Relaxed surfaces of Ba6WH6O6 (R-3)

Miller indices refer to the conventional cell with roughly a = 11.1 Å, c = 10.7 Å. A slab's termination, or an adsorbate's site, needn't be the most stable one. Unless it was free, the lattice is the bulk crystal's, which may come from another functional.

A (0001) slab (18 Ba, 18 H, 18 O and 3 W atoms), relaxed in r2SCAN+rVV10:
57
Lattice="10.795 0 0 5.3975 9.3488 0 0 0 24.9922" pbc="T T F"
O 1.598 0.276 8.143
O 9.757 1.246 8.143
H 12.32 4.59 8.071
H 8.611 5.733 8.071
O 4.837 7.827 8.143
H 11.455 8.374 8.071
Ba 7.383 1.069 9.031
Ba 2.632 2.42 9.031
Ba 10.077 3.715 8.98
Ba 6.178 5.86 9.031
Ba 13.334 6.869 8.98
Ba 8.974 8.113 8.98
W 0 0 9.097
H 4.731 1.052 9.626
H 7.519 3.571 9.626
H 3.943 4.726 9.626
O 11.311 1.586 10.243
O 6.513 8.109 10.243
O 14.561 9.003 10.243
O 10.309 4.68 11.416
O 12.382 6.588 11.416
O 9.694 7.429 11.416
H 7.007 1.406 11.571
H 3.112 2.578 11.571
H 6.074 5.365 11.571
Ba 4.706 0.603 12.394
Ba 7.92 3.774 12.394
Ba 3.567 4.972 12.394
W 10.795 6.233 12.496
Ba 11.487 2.513 12.598
Ba 7.228 7.493 12.598
Ba 13.67 8.691 12.598
H 2.286 0.538 13.421
H 9.186 1.71 13.421
H 4.721 7.1 13.421
O 11.896 5.036 13.576
O 9.208 5.877 13.576
O 11.281 7.785 13.576
O 4.881 1.531 14.749
O 7.029 3.462 14.749
O 4.283 4.356 14.749
H 11.461 2.065 15.366
H 6.852 7.739 15.366
H 14.071 8.894 15.366
W 5.398 3.116 15.896
Ba 2.766 0.696 15.961
Ba 8.809 2.047 15.961
Ba 12.616 4.352 16.012
Ba 8.256 5.596 16.012
Ba 4.617 6.606 15.961
Ba 11.514 8.75 16.012
O 6.435 1.87 16.849
O 3.8 2.841 16.849
O 5.958 4.638 16.849
H 10.135 4.091 16.921
H 12.979 6.732 16.921
H 9.27 7.875 16.921

A (21-31) slab (24 Ba, 24 H, 24 O and 4 W atoms), relaxed in r2SCAN+rVV10 with the first 34 atoms held:
76
Lattice="7.1583 0 0 2.9441 14.8135 0 0 0 28.7863" pbc="T T F"
H 4.582 0.099 11.915
H 4.572 4.446 11.942
O 1.442 6.742 12.257
O 3.841 8.221 12.318
Ba 6 2.233 12.462
Ba 2.065 4.177 12.454
Ba 5.902 6.613 12.729
W 1.963 8.565 12.718
Ba 5.181 10.517 12.706
Ba 2.14 0.083 12.973
Ba 9.019 12.952 12.981
O 7.243 8.908 13.118
O 2.484 10.387 13.179
H 3.557 2.217 13.521
H 6.512 12.683 13.493
H 6.91 4.311 13.676
O 6.929 0.45 14.184
O 2.192 8.115 14.602
H 2.211 4.254 15.111
H 5.564 6.348 15.266
H 5.553 10.695 15.293
O 9.581 12.991 15.608
O 4.822 14.47 15.669
Ba 6.981 8.481 15.813
Ba 3.046 10.426 15.805
W 0 0 16.069
Ba 3.219 1.952 16.057
Ba 6.884 12.861 16.08
Ba 7.056 4.388 16.332
Ba 3.121 6.332 16.324
O 5.28 0.343 16.469
O 0.521 1.822 16.53
H 4.549 4.119 16.844
H 4.539 8.466 16.872
H 6.91 13.128 8.075
H 3.324 6.549 8.44
H 6.779 8.602 8.419
O 0.612 0.86 8.599
O 3.361 10.824 8.605
Ba 8.133 10.832 9.014
Ba 5.139 0.387 9.111
Ba 4.413 12.869 9.083
Ba 4.319 4.27 9.221
O 2.981 1.926 9.333
O 1.545 4.087 9.54
Ba 4.301 8.811 9.529
W 1.15 2.261 9.638
Ba 8.189 6.831 9.626
O 6.407 2.704 9.842
H 5.739 6.238 10.143
H 9.082 13.147 10.217
H 5.83 10.964 10.314
O 8.889 8.996 10.86
O 1.217 1.861 11.414
H 4.208 12.874 11.729
H 7.858 10.504 17.057
O 7.904 6.704 17.372
O 3.176 14.382 17.926
H 6.235 12.414 18.472
H 3.382 2.326 18.643
H 2.984 10.231 18.569
O 2.714 5.861 18.945
W 7.972 6.304 19.148
Ba 0.932 1.733 19.161
O 7.576 4.478 19.246
Ba 7.764 14.567 19.257
O 6.14 6.638 19.454
Ba 4.802 4.295 19.565
Ba 3.982 8.177 19.675
Ba 7.652 10.509 19.703
Ba 3.932 12.546 19.773
O 8.509 7.704 20.187
O 8.704 12.554 20.182
H 5.797 2.016 20.347
H 5.286 14.776 20.368
H 5.155 10.25 20.712

A (10-10) slab (24 Ba, 24 H, 24 O and 4 W atoms), relaxed in r2SCAN+rVV10 with the first 28 atoms held:
76
Lattice="10.5629 0 0 0 10.795 0 0 0 28.2818" pbc="T T F"
Ba 7.045 2.853 11.923
Ba 0.003 0.701 12.001
H 9.707 3.175 12.059
O 4.596 3.807 12.239
W 3.521 5.398 12.583
O 2.446 6.988 12.927
H 7.898 7.621 13.107
Ba 10.56 7.942 13.243
Ba 7.039 10.094 13.165
H 4.377 10.137 13.512
Ba 3.524 1.844 13.825
O 2.446 4.304 13.789
H 6.186 1.565 14.036
O 4.596 5.895 14.133
O 9.488 10.297 14.149
H 7.898 3.832 14.246
O 1.075 1.093 14.493
Ba 10.56 3.553 14.457
H 9.707 6.055 14.77
Ba 3.524 8.25 15.039
Ba 7.045 6.098 15.117
H 6.186 8.572 15.175
O 1.075 9.204 15.355
W 0 0 15.699
O 9.488 1.591 16.043
H 4.377 2.223 16.223
Ba 3.518 4.697 16.281
Ba 7.039 2.545 16.359
Ba 6.547 3.056 7.947
O 7.294 0.594 8.013
H 4.057 3.55 7.968
H 6.077 5.788 8.193
O 0.962 6.285 8.502
Ba 0.104 8.465 8.731
Ba 3.364 6.076 8.826
H 2.788 8.691 8.82
O 8.174 9.268 9.403
W 7.098 10.747 9.684
H 0.865 2.04 9.793
H 7.837 4.333 9.844
O 5.915 1.569 9.983
Ba 0.03 4.62 9.978
Ba 3.435 2.516 10.234
Ba 6.999 7.083 10.337
O 5.817 9.655 10.459
H 9.603 6.915 10.82
O 8.142 0.602 11.062
O 2.448 4.849 11.06
H 0.815 9.22 11.103
Ba 3.437 8.9 11.299
O 4.583 6.473 11.357
H 2.623 0.605 11.727
H 0.898 4.793 16.555
O 9.501 9.719 16.925
Ba 0.084 7.293 16.983
O 1.073 0.548 17.222
O 5.942 4.795 17.22
H 2.706 6.972 17.179
H 4.48 9.277 17.462
O 8.267 6.538 17.823
Ba 7.085 9.109 17.944
Ba 0.086 2.882 18.048
Ba 3.491 0.778 18.304
O 8.169 3.829 18.299
H 6.247 1.065 18.438
H 2.656 3.357 18.488
W 6.986 5.445 18.597
O 5.91 6.925 18.878
H 0.733 7.502 19.462
Ba 0.157 10.116 19.456
Ba 3.417 7.727 19.551
O 2.559 9.908 19.78
H 8.007 10.404 20.089
H 10.027 1.848 20.314
Ba 7.537 2.341 20.335
O 6.79 4.804 20.268

A (31-42) slab (30 Ba, 30 H, 30 O and 5 W atoms), relaxed in r2SCAN+rVV10 with the first 37 atoms held:
95
Lattice="7.1583 0 0 -3.2329 21.3274 0 0 0 28.3386" pbc="T T F"
O 2.484 15.268 12.011
H -0.646 17.585 11.961
Ba -1.256 11.47 12.16
O 0.085 13.797 12.183
O 2.715 20.241 12.238
Ba 2.065 9.021 12.271
H 4.582 4.909 12.379
H 1.23 2.816 12.555
Ba 6 7.102 12.585
Ba 2.14 5.06 13.427
H -0.249 9.345 13.456
H 3.557 7.253 13.632
Ba 6.075 3.141 13.74
O 2.192 13.248 13.773
O -2.336 19.692 13.828
Ba 2.237 0.692 13.852
O 2.423 18.221 14
H -1.605 15.904 14.051
W 2.944 20.094 14.169
O 6.698 0.638 14.338
H 3.568 2.956 14.288
Ba -0.275 18.167 14.487
O 1.066 20.495 14.511
O -0.229 5.612 14.565
Ba 3.046 15.719 14.599
H -1.595 11.607 14.706
H 2.211 9.514 14.883
Ba -0.177 13.8 14.912
Ba 3.121 11.758 15.754
H 0.733 16.043 15.784
H 4.539 13.951 15.96
Ba -0.102 9.839 16.068
O 3.173 19.946 16.101
O 1.878 5.062 16.156
Ba 3.219 7.39 16.179
O -0.521 3.592 16.328
H 2.609 1.274 16.378
H 2.991 10.814 7.835
H 3.919 2.584 8.848
O 0.502 5.21 8.938
Ba 3.911 12.966 8.906
Ba 4.147 8.589 8.969
Ba 0.741 11.334 9.192
O 2.882 6.36 9.437
O 1.45 8.545 9.433
H 5.399 10.838 9.448
H -0.969 13.499 9.468
Ba 5.065 4.77 9.567
O 0.358 0.397 9.713
W 1.055 6.733 9.764
Ba 1.417 2.446 9.905
O -0.831 7.217 9.916
H 0.552 19.48 9.896
O 1.769 13.543 9.972
H 4.161 17.398 10.106
Ba 5.139 0.417 10.172
H 6.107 2.957 10.987
Ba -1.958 19.833 10.97
H 2.827 0.789 11.395
Ba -1.844 15.343 11.385
Ba 1.935 17.892 11.421
H 4.491 9.142 11.482
O 3.83 12.955 11.525
O 1.18 6.555 11.574
O 1.384 11.456 11.621
W 1.96 13.471 11.851
W 0.002 5.388 16.488
O 0.578 7.404 16.717
O 5.291 5.905 16.814
O 0.782 12.305 16.765
Ba 0.027 0.968 16.917
H 4.63 9.718 16.856
H -0.864 18.07 16.943
Ba 3.807 3.516 16.954
H 3.014 15.903 17.351
Ba 0.688 20.354 17.368
H 4.96 1.461 18.233
Ba 3.982 18.443 18.167
O 0.193 5.317 18.367
O 2.794 11.642 18.423
Ba 0.546 16.414 18.434
H -1.822 20.707 18.443
W 0.908 12.126 18.574
O 1.604 18.463 18.626
Ba 4.056 14.09 18.771
H 2.931 5.361 18.87
H 3.722 8.021 18.89
O 0.513 10.314 18.906
O -0.919 12.5 18.901
Ba 1.222 7.526 19.147
Ba 5.21 5.894 19.432
Ba 4.974 10.271 19.37
O 1.461 13.65 19.401
H -1.957 16.276 19.49
H -1.028 8.045 20.504

A (10-11) slab (12 Ba, 12 H, 12 O and 2 W atoms), relaxed in r2SCAN+rVV10:
38
Lattice="7.1583 0 0 -0.9814 7.0907 0 0 0 29.3868" pbc="T T F"
H 3.643 1.492 8.18
Ba 1.159 2.074 8.568
H 0.088 4.227 8.864
O -0.485 6.945 9.406
Ba 2.093 6.321 9.456
H 2.68 3.849 9.723
Ba 5.154 3.015 10.114
O 5.247 0.252 10.749
O 0.237 1.922 11.026
W 6.116 7.054 11.215
O 5.913 5.164 11.459
O 0.902 6.785 11.659
Ba 1.187 4.099 12.058
H 3.71 3.135 12.276
O 6.598 0.185 13.093
Ba 3.919 0.677 13.051
Ba 5.105 4.771 13.964
H 2.594 5.322 14.006
H 0.3 3.644 14.41
H 4.895 2.32 14.977
H 2.601 0.642 15.381
Ba 0.091 1.193 15.423
Ba 1.276 5.287 16.335
O 5.756 5.779 16.294
H 1.486 2.829 17.111
Ba 4.009 1.866 17.329
O 3.313 6.27 17.728
O 6.44 0.8 17.928
W 5.257 6.001 18.172
O 4.958 4.043 18.361
O -0.052 5.712 18.638
Ba 0.042 2.949 19.272
H 2.516 2.115 19.663
Ba 2.121 6.734 19.93
O 4.699 6.109 19.98
H 5.107 1.737 20.523
Ba 4.037 3.891 20.819
H 1.553 4.472 21.206

A (0001) slab (30 Ba, 30 H, 30 O and 5 W atoms), relaxed in r2SCAN+rVV10 with the first 31 atoms held:
95
Lattice="10.795 0 0 5.3975 9.3488 0 0 0 32.0342" pbc="T T F"
H 2.223 0.524 13.352
H 9.23 1.663 13.352
H 4.74 7.162 13.352
O 11.888 5.027 13.571
O 9.204 5.889 13.571
O 11.293 7.782 13.571
O 4.9 1.567 14.942
O 6.988 3.46 14.942
O 4.304 4.322 14.942
H 11.453 2.187 15.161
H 6.963 7.686 15.161
H 13.97 8.825 15.161
Ba 2.545 0.66 16.014
Ba 8.951 1.874 16.014
W 5.398 3.116 16.017
Ba 12.639 4.359 16.02
Ba 8.25 5.572 16.02
Ba 4.697 6.815 16.014
Ba 11.496 8.767 16.02
H 10.137 4.045 16.873
H 13.018 6.756 16.873
H 9.23 7.896 16.873
O 6.491 1.91 17.092
O 3.807 2.772 17.092
O 5.895 4.666 17.092
O 1.591 0.344 18.463
O 9.702 1.206 18.463
O 4.9 7.799 18.463
H 12.36 4.569 18.682
H 8.572 5.709 18.682
H 11.453 8.42 18.682
O 1.602 0.285 8.1
O 9.747 1.245 8.1
H 12.341 4.574 8.063
H 8.586 5.722 8.063
O 4.843 7.818 8.1
H 11.458 8.401 8.063
W 0 0 9.036
Ba 7.38 1.093 9.049
Ba 2.654 2.412 9.049
Ba 10.078 3.715 8.965
Ba 6.159 5.845 9.049
Ba 13.334 6.87 8.965
Ba 8.974 8.112 8.965
H 4.729 1.019 9.707
H 7.548 3.586 9.707
H 3.915 4.744 9.707
O 11.318 1.586 10.189
O 6.509 8.102 10.189
O 14.557 9.009 10.189
O 10.271 4.691 11.411
O 12.392 6.549 11.411
O 9.722 7.458 11.411
H 6.965 1.436 11.612
H 3.159 2.599 11.612
H 6.069 5.314 11.612
Ba 4.692 0.591 12.472
Ba 11.486 2.53 12.543
Ba 7.937 3.768 12.472
Ba 3.564 4.99 12.472
W 10.795 6.233 12.499
Ba 7.243 7.485 12.543
Ba 13.656 8.682 12.543
W 0 0 19.536
Ba 10.104 3.703 19.491
Ba 13.332 6.899 19.491
Ba 8.95 8.096 19.491
Ba 7.231 1.243 19.562
Ba 2.858 2.465 19.562
Ba 6.103 5.641 19.562
H 4.726 0.918 20.422
H 7.636 3.634 20.422
H 3.83 4.796 20.422
O 11.319 1.542 20.624
O 6.471 8.124 20.624
O 14.595 9.032 20.624
O 10.272 4.646 21.845
O 12.43 6.572 21.845
O 9.683 7.479 21.845
H 6.88 1.489 22.327
H 3.247 2.647 22.327
H 6.066 5.213 22.327
Ba 4.636 0.388 22.985
Ba 8.141 3.821 22.985
Ba 3.415 5.14 22.985
W 10.795 6.233 22.998
Ba 11.512 2.517 23.07
Ba 7.219 7.469 23.07
Ba 13.654 8.711 23.07
O 11.843 4.987 23.934
O 9.193 5.947 23.934
O 11.349 7.763 23.934
H 2.209 0.51 23.971
H 9.249 1.658 23.971
H 4.734 7.18 23.971

A (21-31) slab (36 Ba, 36 H, 36 O and 6 W atoms), relaxed in r2SCAN+rVV10 with the first 38 atoms held:
114
Lattice="7.1583 0 0 2.9441 14.8135 0 0 0 35.4883" pbc="T T F"
O 2.192 8.115 14.602
H 2.211 4.254 15.111
H 5.564 6.348 15.266
H 5.553 10.695 15.293
O 9.581 12.991 15.608
O 4.822 14.47 15.669
Ba 6.981 8.481 15.813
Ba 3.046 10.426 15.805
W 0 0 16.069
Ba 3.219 1.952 16.057
Ba 6.884 12.861 16.08
Ba 7.056 4.388 16.332
Ba 3.121 6.332 16.324
O 5.28 0.343 16.469
O 0.521 1.822 16.53
H 4.549 4.119 16.844
H 4.539 8.466 16.872
H 7.891 10.56 17.027
O 7.91 6.699 17.535
O 3.173 14.364 17.953
H 3.193 10.503 18.462
H 3.59 2.13 18.644
H 6.545 12.597 18.617
O 7.619 4.427 18.959
O 2.859 5.906 19.02
Ba 1.083 1.861 19.156
Ba 7.962 14.73 19.164
Ba 4.921 4.297 19.431
W 8.14 6.249 19.42
Ba 4.2 8.201 19.408
Ba 8.038 10.637 19.683
Ba 4.103 12.581 19.675
O 6.262 6.592 19.82
O 8.661 8.071 19.881
H 5.531 10.368 20.195
H 5.52 14.715 20.223
H 5.928 1.995 20.377
O 8.892 12.947 20.886
H 6.95 13.168 8.029
H 3.31 6.589 8.38
H 6.807 8.634 8.38
O 3.405 10.866 8.594
O 0.662 0.817 8.855
Ba 8.171 10.866 8.924
Ba 5.184 0.434 9.109
Ba 4.473 12.923 9.111
Ba 4.31 4.283 9.199
O 2.997 1.972 9.406
Ba 4.335 8.838 9.477
Ba 8.2 6.835 9.609
O 1.584 4.129 9.695
W 1.183 2.295 9.821
O 6.444 2.745 9.897
H 5.718 6.321 10.079
H 9.098 13.121 10.174
H 5.91 10.982 10.325
O 8.915 9.051 10.857
O 1.246 1.952 11.601
H 4.595 0.119 11.676
H 4.531 4.452 11.746
H 4.257 12.892 11.766
O 1.413 6.773 12.21
O 3.844 8.238 12.336
Ba 5.898 2.253 12.526
Ba 2.132 4.392 12.58
Ba 5.906 6.654 12.666
W 1.974 8.622 12.693
Ba 5.201 10.523 12.7
Ba 9.033 12.947 12.862
Ba 2.21 0.035 13.096
O 7.247 8.921 13.128
O 2.481 10.418 13.188
H 6.565 12.686 13.519
H 3.546 2.27 13.567
H 6.892 4.341 13.662
O 6.932 0.439 14.177
O 1.208 5.81 21.311
H 1.248 1.908 21.826
H 4.594 3.979 21.921
H 4.519 8.377 21.969
O 8.603 10.644 22.3
Ba 5.93 6.214 22.392
O 3.837 12.142 22.361
Ba 2.051 8.115 22.627
Ba 5.883 10.539 22.788
W 9.11 12.44 22.795
Ba 5.178 14.408 22.822
Ba 6.007 1.857 22.908
Ba 2.242 3.996 22.962
O 7.24 12.825 23.152
O 9.671 14.289 23.278
H 3.609 1.797 23.742
H 6.827 8.171 23.723
H 3.544 6.13 23.812
O 6.894 4.297 23.888
O 9.327 12.012 24.632
H 5.174 10.081 25.164
H 1.986 7.941 25.314
H 5.365 14.742 25.409
O 1.696 3.504 25.591
W 6.957 3.954 25.667
O 6.556 2.119 25.793
Ba 2.884 14.227 25.879
Ba 6.749 12.224 26.011
O 5.143 4.277 26.083
Ba 3.83 1.966 26.29
Ba 2.956 5.815 26.379
Ba 6.61 8.139 26.377
O 7.477 5.432 26.634
Ba 2.913 10.197 26.564
O 7.679 10.197 26.894
H 4.277 12.429 27.108
H 7.774 14.473 27.109
H 4.134 7.895 27.46
